Relaxed structures: Pm-3m LuMg(100) on Fm-3m ZrN(100)

4 cells of LuMg(100) on 5 of ZrN(100), with [001] along [01-3]; the film is strained by −2.4% and −2.4% in the plane and +2.8% along its normal. The learned potential PET-MAD placed the film on the substrate, for up to three pairs of terminations. DFT then relaxed up to 6 Å on each side of the interface, with the rest of the substrate held and the rest of the film rigid, and the same atoms of each slab alone.

The interface (16 Lu, 16 Mg, 30 N and 30 Zr atoms), relaxed in r2SCAN+rVV10:
92
Lattice="3.2387 6.4773 0 -6.4773 3.2387 0 0 0 40.96" pbc="T T F"
N -6.473 3.24 6.65
N -3.234 3.24 6.65
N 0.004 3.24 6.65
N -3.234 6.478 6.65
N 0.004 6.478 6.65
Zr -1.618 1.62 6.853
Zr -4.856 4.858 6.853
Zr -1.618 4.858 6.853
Zr 1.621 4.858 6.853
Zr -1.618 8.097 6.853
N -1.617 1.619 9.005
Zr -3.239 3.237 9.038
Zr -0.001 3.237 9.038
N -4.856 4.857 9.005
N -1.617 4.857 9.005
N 1.621 4.857 9.005
Zr -3.239 6.476 9.038
Zr 0 6.476 9.038
Zr 3.238 6.476 9.038
N -1.617 8.096 9.005
N 0 0 11.314
Zr -1.619 1.619 11.314
N -3.239 3.239 11.314
N 0 3.239 11.314
Zr -4.858 4.858 11.314
Zr -1.619 4.858 11.314
Zr 1.619 4.858 11.314
N -3.239 6.477 11.314
N 0 6.477 11.314
Zr -1.619 8.097 11.314
Zr 0 0 13.604
N -1.619 1.619 13.604
Zr -3.239 3.239 13.604
Zr 0 3.239 13.604
N -4.858 4.858 13.604
N -1.619 4.858 13.604
N 1.619 4.858 13.604
Zr -3.239 6.477 13.604
Zr 0 6.477 13.604
N -1.619 8.097 13.604
Zr -1.626 1.61 15.932
N -3.23 3.239 15.908
N -0.009 3.239 15.908
Zr -4.858 4.858 15.86
Zr -1.613 4.868 15.932
Zr 1.609 4.865 15.932
N -3.239 6.486 15.908
N 0 6.478 15.927
Zr -1.609 8.09 15.932
N -3.239 9.707 15.908
Zr -6.462 3.234 18.144
Zr -0.006 3.224 18.144
Zr -3.233 3.255 18.144
N -4.858 4.858 18.088
Zr -3.254 6.483 18.144
N -1.571 1.611 18.238
N 1.61 4.81 18.239
N -1.668 4.868 18.238
Zr 0 6.477 18.238
N -1.61 8.145 18.238
Lu -1.324 1.468 20.608
Lu 1.463 4.562 20.609
Lu -1.913 5.013 20.608
Lu -1.465 8.391 20.608
Mg -4.859 4.859 22.61
Mg 0 6.481 22.825
Mg -1.622 3.241 23.011
Mg -3.24 8.104 23.01
Lu -0.788 0.793 24.777
Lu -4.028 2.456 24.776
Lu 0.786 4.03 24.774
Lu -2.453 5.695 24.774
Mg -1.621 3.243 26.684
Mg -4.859 4.863 26.684
Mg -0.001 6.482 26.684
Mg -3.24 8.101 26.684
Lu -0.811 0.814 28.591
Lu -4.05 2.434 28.591
Lu 0.808 4.053 28.591
Lu -2.43 5.672 28.591
Mg -1.62 3.241 30.452
Mg -4.859 4.86 30.452
Mg -0.001 6.479 30.452
Mg -3.239 8.099 30.452
Lu -0.81 0.812 32.351
Lu -4.049 2.431 32.351
Lu 0.809 4.05 32.351
Lu -2.43 5.67 32.351
Mg -1.622 3.239 34.313
Mg -4.861 4.858 34.313
Mg -0.003 6.477 34.313
Mg -3.241 8.097 34.313

The strained slab of Pm-3m LuMg(100) alone (16 Lu and 16 Mg atoms), relaxed in r2SCAN+rVV10:
32
Lattice="3.2387 6.4773 0 -6.4773 3.2387 0 0 0 26.88" pbc="T T F"
Lu -0.813 0.817 6.845
Lu -4.052 2.436 6.845
Lu 0.806 4.055 6.845
Lu -2.433 5.675 6.845
Mg -1.623 3.246 8.662
Mg -4.862 4.865 8.662
Mg -0.004 6.484 8.662
Mg -3.242 8.104 8.662
Lu -0.814 0.817 10.546
Lu -4.052 2.436 10.546
Lu 0.806 4.055 10.546
Lu -2.433 5.675 10.546
Mg -1.624 3.246 12.438
Mg -4.863 4.866 12.438
Mg -0.005 6.485 12.438
Mg -3.244 8.104 12.438
Lu -0.815 0.817 14.345
Lu -4.053 2.437 14.345
Lu 0.805 4.056 14.345
Lu -2.434 5.675 14.345
Mg -1.624 3.244 16.206
Mg -4.862 4.863 16.206
Mg -0.004 6.482 16.206
Mg -3.243 8.102 16.206
Lu -0.814 0.815 18.105
Lu -4.053 2.434 18.105
Lu 0.805 4.053 18.105
Lu -2.433 5.673 18.105
Mg -1.626 3.242 20.067
Mg -4.864 4.861 20.067
Mg -0.007 6.48 20.067
Mg -3.245 8.1 20.067

The interface (16 Lu, 16 Mg, 30 N and 30 Zr atoms), relaxed in r2SCAN+rVV10:
92
Lattice="3.2387 6.4773 0 -6.4773 3.2387 0 0 0 40.32" pbc="T T F"
N -6.473 3.24 6.595
N -3.234 3.24 6.595
N 0.004 3.24 6.595
N -3.234 6.478 6.595
N 0.004 6.478 6.595
Zr -1.618 1.62 6.799
Zr -4.856 4.858 6.799
Zr -1.618 4.858 6.799
Zr 1.621 4.858 6.799
Zr -1.618 8.097 6.799
N -1.617 1.619 8.951
Zr -3.239 3.237 8.983
Zr -0.001 3.237 8.983
N -4.856 4.857 8.951
N -1.617 4.857 8.951
N 1.621 4.857 8.951
Zr -3.239 6.476 8.983
Zr 0 6.476 8.983
Zr 3.238 6.476 8.983
N -1.617 8.096 8.951
N 0 0 11.26
Zr -1.619 1.619 11.26
N -3.239 3.239 11.26
N 0 3.239 11.26
Zr -4.858 4.858 11.26
Zr -1.619 4.858 11.26
Zr 1.619 4.858 11.26
N -3.239 6.477 11.26
N 0 6.477 11.26
Zr -1.619 8.097 11.26
Zr 0 0 13.55
N -1.619 1.619 13.55
Zr -3.239 3.239 13.55
Zr 0 3.239 13.55
N -4.858 4.858 13.55
N -1.619 4.858 13.55
N 1.619 4.858 13.55
Zr -3.239 6.477 13.55
Zr 0 6.477 13.55
N -1.619 8.097 13.55
Zr -1.618 1.617 15.855
N -6.471 3.239 15.884
N -3.239 3.244 15.883
N 0 3.234 15.884
Zr -4.858 4.859 15.864
Zr -1.62 4.861 15.855
Zr 1.618 4.857 15.855
N -3.243 6.478 15.882
N 0.001 6.477 15.86
Zr -1.616 8.097 15.855
N -1.621 1.6 18.098
N -4.858 4.86 18.143
N -1.617 4.88 18.106
N 1.601 4.859 18.103
Zr -0.001 6.475 18.101
N -1.597 8.093 18.101
Zr -6.416 3.227 18.171
Zr -0.012 3.18 18.175
Zr -3.228 3.3 18.17
Zr -3.296 6.489 18.174
Mg -1.54 1.384 20.275
Mg 1.388 4.768 20.286
Mg -1.714 5.108 20.3
Mg -1.366 8.182 20.288
Lu -4.87 4.84 21.052
Lu -1.528 3.224 22.59
Lu 0.045 6.451 22.623
Lu -3.213 7.969 22.589
Mg -0.604 0.811 24.278
Mg -4.061 2.541 24.278
Mg 0.913 3.873 24.331
Mg -2.508 5.554 24.332
Lu -1.568 3.192 26.237
Lu -4.807 4.812 26.237
Lu 0.051 6.431 26.237
Lu -3.188 8.05 26.237
Mg -0.758 0.764 28.144
Mg -3.997 2.383 28.144
Mg 0.861 4.002 28.144
Mg -2.378 5.622 28.144
Lu -1.57 3.192 30.014
Lu -4.809 4.811 30.014
Lu 0.049 6.431 30.014
Lu -3.19 8.05 30.014
Mg -0.756 0.764 31.888
Mg -3.995 2.383 31.888
Mg 0.863 4.003 31.888
Mg -2.375 5.622 31.888
Lu -1.564 3.191 33.77
Lu -4.802 4.81 33.77
Lu 0.056 6.429 33.77
Lu -3.183 8.049 33.77

The strained slab of Pm-3m LuMg(100) alone (16 Lu and 16 Mg atoms), relaxed in r2SCAN+rVV10:
32
Lattice="3.2387 6.4773 0 -6.4773 3.2387 0 0 0 26.88" pbc="T T F"
Mg -0.758 0.761 6.709
Mg -3.992 2.378 6.709
Mg 0.864 4.005 6.709
Mg -2.37 5.622 6.709
Lu -1.564 3.191 8.732
Lu -4.803 4.811 8.73
Lu 0.055 6.43 8.734
Lu -3.183 8.049 8.732
Mg -0.754 0.763 10.653
Mg -3.993 2.383 10.653
Mg 0.865 4 10.653
Mg -2.375 5.62 10.653
Lu -1.564 3.192 12.529
Lu -4.803 4.811 12.529
Lu 0.055 6.43 12.529
Lu -3.184 8.05 12.529
Mg -0.755 0.763 14.435
Mg -3.993 2.382 14.435
Mg 0.865 4.002 14.435
Mg -2.374 5.621 14.435
Lu -1.566 3.192 16.306
Lu -4.805 4.811 16.306
Lu 0.053 6.43 16.306
Lu -3.186 8.049 16.306
Mg -0.752 0.763 18.18
Mg -3.991 2.383 18.18
Mg 0.867 4.002 18.18
Mg -2.371 5.621 18.18
Lu -1.56 3.19 20.061
Lu -4.799 4.809 20.061
Lu 0.059 6.429 20.061
Lu -3.179 8.048 20.061
